Relaxed point defects in Sr9Tl10O14 (C2/m)

Each is one defect in a periodic cell, named by the atoms that it adds and removes. Nearby atoms may have rearranged, and its site needn't be the most stable one. Unless it was free, the lattice is the bulk crystal's, which may come from another functional.

One O vacancy (O41Sr27Tl30, charge +2), relaxed in r2SCAN+rVV10:
98
Lattice="0 -10.7172 0 11.6126 -5.3586 0.08 -3.0749 0 15.7874" pbc="T T T"
O 2.388 -10.713 0.77
O 2.392 -7.14 0.771
O 2.393 -3.568 0.771
Tl 8.607 -14.288 1.033
Tl 8.593 -10.718 1.02
Tl 8.607 -7.149 1.033
Tl 4.92 -10.717 1.516
Tl 4.92 -7.143 1.513
Tl 4.92 -3.573 1.512
O 11.133 -14.281 1.77
O 11.13 -10.717 1.775
O 11.132 -7.154 1.77
Sr 1.935 -8.929 2.455
Sr 1.939 -5.355 2.467
Sr 1.934 -1.782 2.455
O 4.318 -8.932 3.25
O 4.318 -12.499 3.251
O 4.33 -5.356 3.255
Tl 10.51 -12.491 3.43
Tl 10.511 -8.941 3.431
Tl 10.521 -5.357 3.454
Tl 6.879 -12.487 4.015
Tl 6.879 -8.944 4.015
Tl 6.905 -5.358 4.017
O 1.409 -7.14 4.232
O 1.409 -3.578 4.232
O 1.337 -10.719 4.296
Sr 3.849 -10.715 4.935
Sr 3.901 -7.141 4.933
Sr 3.901 -3.575 4.934
O 6.249 -10.715 5.736
O 6.303 -7.149 5.74
O 6.303 -3.565 5.739
Sr 0.83 -8.795 5.841
Sr 0.825 -1.925 5.841
Sr 0.835 -5.36 5.968
Tl 8.82 -10.72 6.641
Tl 8.813 -14.287 6.666
O 3.157 -12.466 6.682
O 3.163 -8.961 6.683
Tl 8.813 -7.154 6.665
O 3.271 -5.357 6.657
Sr 5.793 -12.511 7.413
Sr 5.794 -8.924 7.414
Sr 5.796 -5.358 7.419
O 0.477 -7.147 7.686
O 0.476 -3.574 7.689
O 8.082 -12.503 8.226
O 8.083 -8.926 8.226
O 8.1 -5.357 8.227
Sr 2.815 -7.126 8.431
Sr 2.816 -3.588 8.431
Sr 2.888 -10.715 8.471
O 5.215 -10.717 9.177
O 5.281 -7.149 9.194
O 5.282 -3.568 9.195
Tl -0.22 -5.355 9.265
Tl -0.189 -8.721 9.384
Tl -0.183 -1.985 9.381
Sr 7.714 -14.29 9.913
Sr 7.723 -10.713 9.908
Sr 7.712 -7.139 9.913
O 2.208 -12.502 10.086
O 2.21 -8.934 10.086
O 2.266 -5.359 10.144
Sr 4.663 -12.512 10.93
Sr 4.663 -8.92 10.929
Sr 4.681 -5.358 10.92
O 7.128 -12.497 11.645
O 7.129 -8.931 11.646
O 7.136 -5.356 11.656
Tl 1.66 -10.717 11.883
Tl 1.708 -7.107 11.91
Tl 1.707 -3.609 11.91
Tl -2.04 -10.716 12.368
Tl -2.046 -7.151 12.363
Tl -2.049 -3.561 12.363
O 4.181 -10.717 12.602
O 4.176 -7.143 12.609
O 4.177 -3.574 12.61
Sr 6.584 -14.288 13.387
Sr 6.581 -10.717 13.379
Sr 6.582 -7.145 13.388
O -2.6 -8.922 14.043
O -2.584 -5.353 14.015
O -2.602 -1.789 14.042
Tl 3.615 -12.494 14.371
Tl 3.614 -8.936 14.37
Tl 3.628 -5.355 14.387
Tl -0.08 -8.926 14.82
Tl -0.07 -5.353 14.83
Tl -0.08 -1.78 14.82
O 6.13 -12.5 15.087
O 6.129 -8.937 15.087
O 6.125 -5.36 15.089
Sr 8.538 -12.499 15.845
Sr 8.538 -8.932 15.845
Sr 8.531 -5.357 15.849

One O vacancy (O41Sr27Tl30, charge +1, atomic moments summing to 0.3 μB), relaxed in r2SCAN+rVV10:
98
Lattice="0 -10.7172 0 11.6126 -5.3586 0.08 -3.0749 0 15.7874" pbc="T T T"
O 2.389 -10.713 0.779
O 2.391 -7.144 0.781
O 2.391 -3.565 0.782
Tl 8.604 -14.291 1.028
Tl 8.598 -10.719 1.018
Tl 8.604 -7.146 1.028
Tl 4.914 -10.716 1.518
Tl 4.912 -7.141 1.513
Tl 4.911 -3.573 1.514
O 11.128 -14.285 1.786
O 11.125 -10.717 1.791
O 11.127 -7.149 1.786
Sr 1.932 -8.931 2.468
Sr 1.932 -5.356 2.473
Sr 1.931 -1.78 2.468
O 4.317 -12.501 3.25
O 4.318 -8.928 3.25
O 4.32 -5.356 3.254
Tl 10.514 -12.494 3.453
Tl 10.515 -8.934 3.453
Tl 10.527 -5.355 3.469
Tl 6.874 -12.494 4.026
Tl 6.874 -8.935 4.027
Tl 6.887 -5.356 4.027
O 1.393 -7.144 4.227
O 1.393 -3.574 4.226
O 1.352 -10.718 4.273
Sr 3.854 -10.716 4.939
Sr 3.88 -7.14 4.94
Sr 3.88 -3.573 4.94
O 6.248 -10.715 5.733
O 6.272 -7.146 5.733
O 6.271 -3.566 5.731
Sr 0.83 -8.83 5.874
Sr 0.829 -1.889 5.874
Sr 0.828 -5.359 5.974
Tl 8.814 -10.72 6.648
Tl 8.817 -14.289 6.665
O 3.19 -12.474 6.673
O 3.192 -8.955 6.673
Tl 8.817 -7.149 6.666
O 3.27 -5.356 6.659
Sr 5.781 -12.509 7.419
Sr 5.781 -8.924 7.419
Sr 5.784 -5.358 7.426
O 0.478 -7.147 7.65
O 0.477 -3.572 7.652
O 8.073 -12.501 8.223
O 8.072 -8.928 8.221
O 8.086 -5.356 8.225
Sr 2.791 -7.131 8.436
Sr 2.791 -3.582 8.437
Sr 2.855 -10.716 8.467
O 5.233 -10.717 9.183
O 5.281 -7.148 9.195
Tl -0.252 -5.355 9.242
O 5.281 -3.569 9.195
Tl -0.203 -8.848 9.284
Tl -0.204 -1.861 9.282
Sr 7.72 -14.288 9.909
Sr 7.729 -10.713 9.907
Sr 7.72 -7.14 9.909
O 2.264 -12.503 10.112
O 2.266 -8.932 10.113
O 2.27 -5.359 10.139
Sr 4.675 -12.511 10.928
Sr 4.676 -8.921 10.928
Sr 4.679 -5.358 10.92
O 7.14 -12.498 11.647
O 7.142 -8.931 11.647
O 7.144 -5.356 11.654
Tl 1.673 -10.717 11.847
Tl 1.674 -7.131 11.855
Tl 1.675 -3.587 11.855
Tl -2.028 -10.717 12.382
Tl -2.025 -7.149 12.375
Tl -2.021 -3.567 12.377
O 4.204 -10.717 12.612
O 4.204 -7.143 12.617
O 4.204 -3.575 12.617
Sr 6.602 -14.291 13.387
Sr 6.603 -10.717 13.383
Sr 6.602 -7.144 13.386
O -2.594 -8.928 14.071
O -2.591 -5.356 14.071
O -2.594 -1.783 14.072
Tl 3.617 -12.502 14.35
Tl 3.617 -8.931 14.35
Tl 3.621 -5.358 14.353
Tl -0.081 -8.928 14.823
Tl -0.083 -5.354 14.831
Tl -0.08 -1.779 14.823
O 6.133 -12.504 15.089
O 6.134 -8.934 15.089
O 6.133 -5.361 15.091
Sr 8.535 -12.5 15.859
Sr 8.535 -8.932 15.859
Sr 8.53 -5.357 15.862

One Sr vacancy (O42Sr26Tl30, charge -2), loosely relaxed in r2SCAN+rVV10:
98
Lattice="0 -10.7172 0 11.6126 -5.3586 0.08 -3.0749 0 15.7874" pbc="T T T"
Sr 0.008 -7.137 0.023
Sr 0.009 -3.581 0.022
O 2.434 -10.715 0.679
O 2.402 -7.131 0.772
O 2.402 -3.583 0.771
Tl 8.646 -14.292 1.051
Tl 8.633 -10.722 1.064
Tl 8.648 -7.148 1.05
Tl 4.93 -10.717 1.532
Tl 4.887 -7.136 1.554
Tl 4.883 -3.581 1.556
O 11.123 -14.32 1.736
O 11.123 -7.121 1.74
O 11.111 -10.718 1.8
Sr 1.928 -8.963 2.441
Sr 1.928 -1.753 2.438
Sr 1.864 -5.36 2.579
O 4.31 -12.497 3.248
O 4.311 -8.931 3.248
O 4.285 -5.358 3.257
Tl 10.581 -5.357 3.479
Tl 10.627 -12.481 3.575
Tl 10.627 -8.955 3.579
Tl 6.816 -12.505 4.038
Tl 6.818 -8.929 4.035
Tl 6.826 -5.359 4.035
O 1.387 -7.288 4.071
O 1.391 -3.433 4.069
O 1.344 -10.721 4.193
Sr 3.788 -10.715 4.952
Sr 3.742 -7.101 4.989
Sr 3.747 -3.614 4.988
O 6.183 -10.716 5.72
O 6.247 -7.153 5.708
O 6.252 -3.566 5.71
Sr 0.758 -8.827 5.977
Sr 0.753 -1.895 5.976
Tl 8.817 -14.279 6.64
Tl 8.814 -10.72 6.571
Tl 8.812 -7.163 6.639
O 3.229 -12.512 6.67
O 3.233 -8.917 6.673
O 3.508 -5.355 6.761
Sr 5.735 -12.516 7.409
Sr 5.737 -8.921 7.411
Sr 5.819 -5.361 7.431
O 0.44 -10.72 7.629
O 0.393 -7.309 7.819
O 0.392 -3.406 7.822
O 8.051 -12.512 8.199
O 8.05 -8.922 8.2
O 8.143 -5.358 8.235
Sr 2.733 -10.714 8.421
Sr 2.704 -7.084 8.393
Sr 2.703 -3.628 8.395
Tl -0.398 -5.356 8.937
O 5.279 -10.72 9.189
O 5.319 -7.157 9.222
O 5.319 -3.564 9.222
Tl -0.29 -8.97 9.266
Tl -0.295 -1.741 9.267
Sr 7.744 -14.283 9.891
Sr 7.723 -10.716 9.865
Sr 7.745 -7.149 9.889
O 2.311 -12.495 10.148
O 2.311 -8.938 10.148
O 2.326 -5.359 10.165
Sr 4.683 -12.509 10.896
Sr 4.682 -8.929 10.897
Sr 4.701 -5.36 10.896
O 7.18 -12.496 11.651
O 7.181 -8.935 11.65
O 7.194 -5.359 11.655
Tl 1.694 -10.717 11.825
Tl 1.663 -7.129 11.783
Tl 1.663 -3.589 11.781
Tl -1.975 -10.719 12.38
Tl -1.993 -7.128 12.376
Tl -1.989 -3.597 12.377
O 4.246 -10.72 12.621
O 4.247 -7.149 12.618
O 4.247 -3.573 12.618
Sr 6.633 -14.29 13.379
Sr 6.627 -10.718 13.38
Sr 6.633 -7.15 13.382
O -2.576 -8.898 14.079
O -2.59 -5.359 14.095
O -2.574 -1.819 14.077
Tl 3.646 -12.512 14.333
Tl 3.65 -8.927 14.333
Tl 3.651 -5.361 14.327
Tl -0.054 -8.904 14.805
Tl -0.055 -1.81 14.805
Tl -0.081 -5.357 14.87
O 6.156 -12.506 15.081
O 6.157 -8.937 15.083
O 6.16 -5.362 15.069
Sr -3.061 -0.003 15.748

One Sr vacancy (O42Sr26Tl30, charge -1, atomic moments summing to 0.8 μB), relaxed in r2SCAN+rVV10:
98
Lattice="0 -10.7172 0 11.6126 -5.3586 0.08 -3.0749 0 15.7874" pbc="T T T"
Sr -0.001 -7.144 0.016
Sr 0.001 -3.576 0.016
O 2.431 -10.715 0.684
O 2.395 -7.125 0.774
O 2.397 -3.587 0.774
Tl 8.657 -14.296 1.059
Tl 8.641 -10.72 1.081
Tl 8.655 -7.143 1.061
Tl 4.942 -10.718 1.536
Tl 4.882 -7.13 1.554
Tl 4.885 -3.586 1.553
O 11.132 -14.328 1.73
O 11.131 -7.111 1.73
O 11.12 -10.72 1.798
Sr 1.928 -8.958 2.434
Sr 1.928 -1.757 2.435
Sr 1.867 -5.359 2.583
O 4.309 -12.501 3.255
O 4.308 -8.93 3.256
O 4.285 -5.357 3.267
Tl 10.564 -5.357 3.464
Tl 10.629 -12.48 3.581
Tl 10.629 -8.955 3.576
Tl 6.829 -12.509 4.02
Tl 6.826 -8.923 4.02
Tl 6.834 -5.358 4.025
O 1.385 -7.297 4.081
O 1.385 -3.425 4.081
O 1.345 -10.719 4.213
Sr 3.806 -10.717 4.943
Sr 3.753 -7.102 4.985
Sr 3.754 -3.614 4.984
O 6.2 -10.716 5.731
O 6.254 -7.156 5.713
O 6.257 -3.559 5.712
Sr 0.777 -8.861 5.95
Sr 0.778 -1.861 5.951
Tl 8.817 -14.283 6.648
Tl 8.78 -10.717 6.585
Tl 8.816 -7.155 6.644
O 3.228 -12.51 6.671
O 3.226 -8.923 6.669
O 3.503 -5.355 6.775
Sr 5.76 -12.512 7.41
Sr 5.755 -8.922 7.41
Sr 5.829 -5.358 7.419
O 0.449 -10.719 7.643
O 0.399 -7.284 7.826
O 0.397 -3.437 7.828
O 8.065 -12.512 8.217
O 8.063 -8.92 8.215
O 8.138 -5.359 8.244
Sr 2.748 -10.717 8.424
Sr 2.798 -7.124 8.389
Sr 2.797 -3.592 8.391
Tl -0.17 -5.362 8.752
O 5.278 -10.719 9.191
O 5.291 -7.155 9.219
O 5.291 -3.564 9.22
Tl -0.278 -9.036 9.331
Tl -0.28 -1.681 9.327
Sr 7.727 -14.285 9.901
Sr 7.711 -10.717 9.874
Sr 7.724 -7.147 9.903
O 2.298 -12.497 10.143
O 2.296 -8.941 10.142
O 2.228 -5.359 10.076
Sr 4.682 -12.503 10.914
Sr 4.68 -8.931 10.914
Sr 4.668 -5.361 10.904
O 7.154 -5.356 11.649
O 7.161 -12.494 11.653
O 7.161 -8.94 11.652
Tl 1.649 -7.14 11.793
Tl 1.646 -3.582 11.794
Tl 1.703 -10.72 11.859
Tl -1.999 -10.719 12.368
Tl -2.022 -7.122 12.375
Tl -2.021 -3.597 12.377
O 4.22 -10.719 12.622
O 4.219 -7.144 12.611
O 4.219 -3.577 12.609
Sr 6.609 -14.288 13.382
Sr 6.608 -10.72 13.393
Sr 6.61 -7.151 13.376
O -2.579 -8.896 14.046
O -2.58 -1.82 14.046
O -2.597 -5.359 14.082
Tl 3.64 -5.36 14.349
Tl 3.644 -12.517 14.36
Tl 3.641 -8.92 14.361
Tl -0.055 -8.904 14.807
Tl -0.058 -1.812 14.807
Tl -0.075 -5.359 14.863
O 6.146 -12.508 15.085
O 6.147 -8.932 15.085
O 6.158 -5.364 15.064
Sr -3.062 -0.001 15.739

One Tl vacancy (O42Sr27Tl29, charge -1), loosely relaxed in r2SCAN+rVV10:
98
Lattice="0 -10.7172 0 11.6126 -5.3586 0.08 -3.0749 0 15.7874" pbc="T T T"
Sr 11.549 -5.36 0.2
O 2.364 -10.713 0.797
O 2.404 -7.145 0.784
O 2.401 -3.564 0.781
Tl 8.63 -10.721 1.018
Tl 8.687 -14.291 1.111
Tl 8.688 -7.143 1.112
Tl 4.875 -10.718 1.53
Tl 4.895 -7.159 1.523
Tl 4.891 -3.554 1.527
O 11.104 -14.142 1.692
O 11.104 -7.297 1.692
O 11.122 -10.719 1.764
Sr 1.821 -8.967 2.519
Sr 1.915 -5.355 2.474
Sr 1.819 -1.747 2.516
O 4.299 -12.505 3.238
O 4.301 -8.926 3.233
O 4.335 -5.359 3.262
Tl 10.546 -12.561 3.432
Tl 10.54 -8.873 3.434
Tl 6.861 -12.506 4.022
Tl 6.859 -8.927 4.023
Tl 6.883 -5.359 4.022
O 1.39 -7.14 4.219
O 1.387 -3.574 4.217
O 1.525 -10.716 4.319
Sr 3.849 -7.154 4.945
Sr 3.847 -3.567 4.945
Sr 3.886 -10.714 4.951
O 6.255 -7.145 5.728
O 6.255 -3.571 5.726
O 6.314 -10.717 5.751
Sr 0.798 -8.958 5.928
Sr 0.785 -5.357 5.947
Sr 0.796 -1.761 5.93
Tl 8.807 -14.297 6.638
Tl 8.804 -10.718 6.625
Tl 8.807 -7.143 6.635
O 3.271 -12.509 6.686
O 3.27 -8.921 6.689
O 3.252 -5.358 6.668
Sr 5.767 -12.511 7.423
Sr 5.765 -8.925 7.422
Sr 5.76 -5.359 7.416
O 0.46 -7.145 7.64
O 0.458 -3.57 7.642
O 0.464 -10.717 7.652
O 8.079 -12.519 8.213
O 8.077 -8.913 8.213
O 8.063 -5.358 8.217
Sr 2.771 -10.715 8.439
Sr 2.76 -7.144 8.434
Sr 2.76 -3.569 8.432
O 5.29 -10.719 9.199
Tl -0.265 -8.923 9.208
O 5.278 -7.139 9.202
Tl -0.263 -5.353 9.212
O 5.278 -3.581 9.202
Tl -0.27 -1.784 9.207
Sr 7.724 -14.294 9.903
Sr 7.731 -10.715 9.884
Sr 7.723 -7.137 9.904
O 2.279 -12.506 10.139
O 2.281 -8.93 10.141
O 2.276 -5.358 10.141
Sr 4.678 -12.506 10.917
Sr 4.679 -8.927 10.917
Sr 4.674 -5.359 10.931
O 7.156 -12.505 11.638
O 7.157 -8.925 11.64
O 7.144 -5.356 11.654
Tl 1.675 -10.719 11.841
Tl 1.677 -7.146 11.841
Tl 1.678 -3.571 11.84
Tl -2.02 -10.718 12.413
Tl -2.003 -7.171 12.363
Tl -2.004 -3.55 12.36
O 4.221 -10.718 12.607
O 4.217 -7.151 12.62
O 4.218 -3.569 12.62
Sr 6.61 -14.293 13.399
Sr 6.616 -10.718 13.364
Sr 6.609 -7.142 13.399
O -2.554 -5.358 13.991
O -2.594 -8.95 14.085
O -2.594 -1.765 14.083
Tl 3.645 -12.503 14.363
Tl 3.645 -8.932 14.364
Tl 3.653 -5.359 14.382
Tl -0.054 -5.355 14.843
Tl -0.104 -8.943 14.862
Tl -0.104 -1.767 14.862
O 6.141 -12.485 15.063
O 6.14 -8.953 15.064
O 6.134 -5.36 15.094
Sr -3.055 -7.114 15.743
Sr -3.054 -3.604 15.743

One interstitial O atom (O43Sr27Tl30, charge -2), relaxed in r2SCAN+rVV10:
100
Lattice="0 -10.7172 0 11.6126 -5.3586 0.08 -3.0749 0 15.7874" pbc="T T T"
O 2.492 -3.569 0.714
O 2.404 -10.689 0.774
O 2.404 -7.166 0.772
Tl 8.694 -14.286 1.068
Tl 8.742 -10.691 1.054
Tl 8.743 -7.164 1.051
Tl 4.901 -10.696 1.541
O 11.226 -10.589 1.53
O 11.229 -7.274 1.531
Tl 4.9 -7.165 1.54
Tl 4.938 -3.572 1.518
O 11.089 -14.291 1.706
Sr 1.819 -8.929 2.541
Sr 1.889 -5.362 2.451
Sr 1.891 -1.78 2.45
O 4.315 -12.5 3.227
O 4.295 -8.93 3.236
O 4.312 -5.356 3.225
Tl 10.577 -8.927 3.322
Tl 10.368 -12.443 3.586
Tl 10.364 -5.415 3.583
Tl 6.846 -12.522 4.023
Tl 6.844 -5.336 4.022
Tl 6.921 -8.929 4.052
O 1.474 -10.768 4.229
O 1.476 -7.095 4.231
O 1.366 -3.574 4.185
O 10.383 -14.289 4.89
Sr 3.864 -10.718 4.938
Sr 3.865 -7.143 4.938
Sr 3.808 -3.57 4.924
O 6.277 -10.717 5.73
O 6.279 -7.143 5.73
O 6.151 -3.572 5.689
Sr 0.847 -8.931 5.926
Sr 0.802 -5.375 5.93
Sr 0.8 -1.772 5.929
Tl 8.801 -14.293 6.669
O 3.266 -12.497 6.673
Tl 8.825 -10.735 6.717
O 3.357 -8.93 6.696
Tl 8.825 -7.132 6.72
O 3.267 -5.36 6.672
Sr 5.787 -12.499 7.42
Sr 5.796 -8.931 7.433
Sr 5.789 -5.365 7.42
O 0.48 -3.571 7.627
O 0.483 -10.733 7.665
O 0.484 -7.13 7.664
O 8.028 -12.342 8.319
O 8.1 -8.931 8.257
O 8.029 -5.519 8.321
Sr 2.788 -10.713 8.434
Sr 2.788 -7.144 8.433
Sr 2.778 -3.57 8.414
O 5.264 -10.707 9.221
Tl -0.278 -8.926 9.178
O 5.264 -7.158 9.221
Tl -0.254 -5.352 9.203
O 5.295 -3.574 9.185
Tl -0.254 -1.782 9.206
Sr 7.749 -14.289 9.854
Sr 7.715 -10.685 9.957
Sr 7.714 -7.175 9.957
O 2.311 -12.513 10.141
O 2.292 -8.931 10.149
O 2.312 -5.348 10.141
Sr 4.707 -12.509 10.914
Sr 4.677 -8.93 10.939
Sr 4.708 -5.353 10.914
O 7.157 -12.519 11.651
O 7.136 -8.929 11.702
O 7.159 -5.34 11.652
Tl 1.685 -10.72 11.835
Tl 1.686 -7.14 11.834
Tl 1.704 -3.572 11.833
Tl -1.99 -10.683 12.326
Tl -1.993 -7.182 12.326
Tl -1.977 -3.576 12.301
O 4.229 -10.734 12.621
O 4.23 -7.13 12.621
O 4.23 -3.574 12.617
Sr 6.635 -14.29 13.371
Sr 6.623 -10.733 13.376
Sr 6.623 -7.13 13.377
O -2.525 -5.411 13.948
O -2.524 -1.733 13.947
O -2.561 -8.93 14.041
Tl 3.67 -12.504 14.379
Tl 3.686 -8.928 14.382
Tl 3.669 -5.355 14.38
Tl -0.02 -5.397 14.818
Tl -0.021 -1.746 14.821
Tl -0.069 -8.931 14.853
O 6.174 -8.932 15.013
O 6.16 -12.511 15.065
O 6.159 -5.353 15.064
Sr -2.967 -3.572 15.609
Sr -3.061 -10.718 15.773
Sr -3.062 -7.144 15.774

One interstitial O atom (O43Sr27Tl30, charge -1, atomic moments summing to 0.8 μB), loosely relaxed in r2SCAN+rVV10:
100
Lattice="0 -10.7172 0 11.6126 -5.3586 0.08 -3.0749 0 15.7874" pbc="T T T"
Sr 0.014 -10.723 0.001
Sr 0.015 -7.141 0.002
O 2.48 -3.568 0.73
O 2.412 -10.695 0.775
O 2.413 -7.159 0.774
Tl 8.729 -10.691 1.031
Tl 8.731 -7.168 1.031
Tl 8.676 -14.288 1.062
Tl 4.906 -10.704 1.531
Tl 4.907 -7.155 1.529
Tl 4.922 -3.572 1.51
O 11.211 -10.597 1.584
O 11.213 -7.267 1.585
O 11.098 -14.291 1.77
Sr 1.862 -8.929 2.521
Sr 1.905 -5.361 2.461
Sr 1.907 -1.78 2.461
O 4.326 -12.499 3.242
O 4.311 -8.929 3.245
O 4.323 -5.359 3.24
Tl 10.587 -8.93 3.344
Tl 10.411 -12.486 3.578
Tl 10.408 -5.371 3.578
Tl 6.864 -12.497 4.002
Tl 6.881 -8.929 4.016
Tl 6.862 -5.361 4.004
O 1.419 -10.736 4.232
O 1.419 -7.128 4.232
O 1.393 -3.573 4.196
Sr 3.852 -10.713 4.943
Sr 3.852 -7.148 4.943
Sr 3.832 -3.572 4.925
O 10.148 -14.288 5.146
O 6.278 -10.718 5.723
O 6.279 -7.141 5.724
O 6.234 -3.57 5.72
Sr 0.809 -5.364 5.939
Sr 0.81 -1.782 5.94
Sr 0.792 -8.932 5.956
Tl 8.816 -10.698 6.619
Tl 8.814 -7.166 6.618
Tl 8.643 -14.29 6.718
O 3.276 -12.502 6.67
O 3.338 -8.93 6.694
O 3.275 -5.356 6.671
Sr 5.759 -12.491 7.421
Sr 5.774 -8.931 7.415
Sr 5.759 -5.371 7.42
O 0.471 -3.573 7.633
O 0.489 -10.744 7.677
O 0.491 -7.119 7.676
O 8.081 -12.444 8.231
O 8.089 -8.93 8.214
O 8.08 -5.415 8.233
Sr 2.791 -10.712 8.438
Sr 2.793 -7.147 8.439
Sr 2.769 -3.57 8.426
O 5.305 -10.72 9.206
Tl -0.283 -8.927 9.197
O 5.306 -7.143 9.206
Tl -0.262 -5.355 9.207
O 5.297 -3.574 9.188
Tl -0.261 -1.781 9.208
Sr 7.733 -14.287 9.902
Sr 7.744 -10.704 9.905
Sr 7.747 -7.155 9.905
O 2.296 -12.51 10.139
O 2.292 -8.931 10.141
O 2.296 -5.351 10.138
Sr 4.69 -12.506 10.915
Sr 4.69 -8.931 10.917
Sr 4.689 -5.356 10.916
O 7.162 -12.513 11.628
O 7.175 -8.929 11.638
O 7.163 -5.346 11.627
Tl 1.694 -10.716 11.838
Tl 1.695 -7.145 11.837
Tl 1.702 -3.573 11.841
Tl -1.978 -10.695 12.349
Tl -1.979 -7.171 12.35
Tl -1.961 -3.573 12.307
O 4.246 -10.722 12.61
O 4.246 -7.142 12.61
O 4.239 -3.573 12.617
Sr 6.639 -14.291 13.382
Sr 6.646 -10.73 13.362
Sr 6.647 -7.133 13.361
O -2.522 -5.408 13.976
O -2.522 -1.735 13.977
O -2.559 -8.93 14.061
Tl 3.672 -12.497 14.366
Tl 3.685 -8.93 14.359
Tl 3.673 -5.363 14.367
Tl -0.057 -8.929 14.846
Tl -0.017 -5.384 14.819
Tl -0.018 -1.756 14.821
O 6.182 -8.932 15.012
O 6.169 -12.505 15.065
O 6.169 -5.36 15.064
Sr -2.977 -3.573 15.633

One interstitial Sr atom (O42Sr28Tl30, charge +2), loosely relaxed in r2SCAN+rVV10:
100
Lattice="0 -10.7172 0 11.6126 -5.3586 0.08 -3.0749 0 15.7874" pbc="T T T"
O 2.478 -10.707 0.723
O 2.48 -7.141 0.72
O 2.478 -3.575 0.722
Tl 8.717 -14.264 1.073
Tl 8.719 -10.74 1.074
Tl 8.729 -7.143 1.072
Tl 4.977 -10.715 1.465
Tl 4.989 -7.147 1.457
Tl 4.978 -3.579 1.465
O 11.217 -7.146 1.735
O 11.214 -14.289 1.757
O 11.214 -10.72 1.756
Sr 2.015 -8.927 2.443
Sr 2.015 -5.36 2.443
Sr 2.017 -1.785 2.421
O 4.411 -12.502 3.218
O 4.42 -8.931 3.205
O 4.42 -5.357 3.205
Tl 10.655 -12.502 3.466
Tl 10.66 -8.939 3.454
Tl 10.659 -5.349 3.454
Tl 6.867 -12.503 3.899
Tl 6.921 -8.918 3.95
Tl 6.92 -5.375 3.951
O 1.48 -10.707 4.154
O 1.475 -7.147 4.184
O 1.48 -3.586 4.155
Sr 3.924 -10.713 4.916
Sr 3.96 -7.144 4.887
Sr 3.925 -3.577 4.916
O 6.338 -10.737 5.716
O 6.351 -7.144 5.728
O 6.338 -3.552 5.716
Sr 0.89 -8.91 5.941
Sr 0.89 -5.383 5.942
Sr 0.866 -1.788 5.858
Tl 8.688 -14.157 6.422
Tl 8.688 -10.856 6.422
Tl 8.867 -7.149 6.526
O 3.377 -8.941 6.633
O 3.374 -5.344 6.631
O 3.259 -12.501 6.653
Sr 5.684 -12.504 7.413
Sr 5.88 -8.947 7.392
Sr 5.877 -5.343 7.394
O 0.443 -10.81 7.554
O 0.67 -7.147 7.575
O 0.443 -3.48 7.553
O 8.005 -12.502 8.163
O 8.234 -8.945 8.214
O 8.235 -5.341 8.21
Sr 3.033 -7.143 8.312
Sr 2.76 -10.643 8.425
Sr 2.761 -3.643 8.426
Tl -1.141 -9.733 8.747
Tl -1.144 -4.552 8.744
O 5.236 -10.704 9.19
O 5.421 -7.146 9.169
O 5.238 -3.587 9.19
Tl 0.007 -1.784 9.391
Sr 7.602 -14.242 9.907
Sr 7.6 -10.763 9.907
Sr 0.369 -7.14 9.856
Sr 7.803 -7.143 9.915
O 2.261 -12.503 10.06
O 2.293 -8.788 10.188
O 2.291 -5.497 10.186
Sr 4.602 -12.502 10.933
Sr 4.706 -8.913 10.919
Sr 4.704 -5.377 10.918
O 7.193 -8.936 11.639
O 7.19 -5.352 11.639
O 7.129 -12.503 11.659
Tl 1.699 -10.577 11.849
Tl 1.699 -3.711 11.851
Tl -1.984 -10.698 12.34
Tl -1.981 -3.593 12.344
Tl -2.056 -7.146 12.375
Tl 2.055 -7.148 12.422
O 4.23 -10.701 12.623
O 4.231 -3.591 12.623
O 4.346 -7.148 12.683
Sr 6.63 -14.287 13.389
Sr 6.631 -10.723 13.388
Sr 6.696 -7.146 13.389
O -2.546 -8.888 14.008
O -2.546 -5.399 14.011
O -2.512 -1.782 14.041
Tl 3.65 -12.502 14.365
Tl 3.784 -9.015 14.497
Tl 3.783 -5.276 14.495
Tl -0.01 -8.935 14.807
Tl -0.012 -5.352 14.806
Tl -0.009 -1.784 14.762
O 6.19 -12.506 15.101
O 6.212 -8.944 15.094
O 6.211 -5.353 15.095
Sr -2.995 -10.706 15.749
Sr -2.995 -3.581 15.749
Sr -3.01 -7.145 15.766
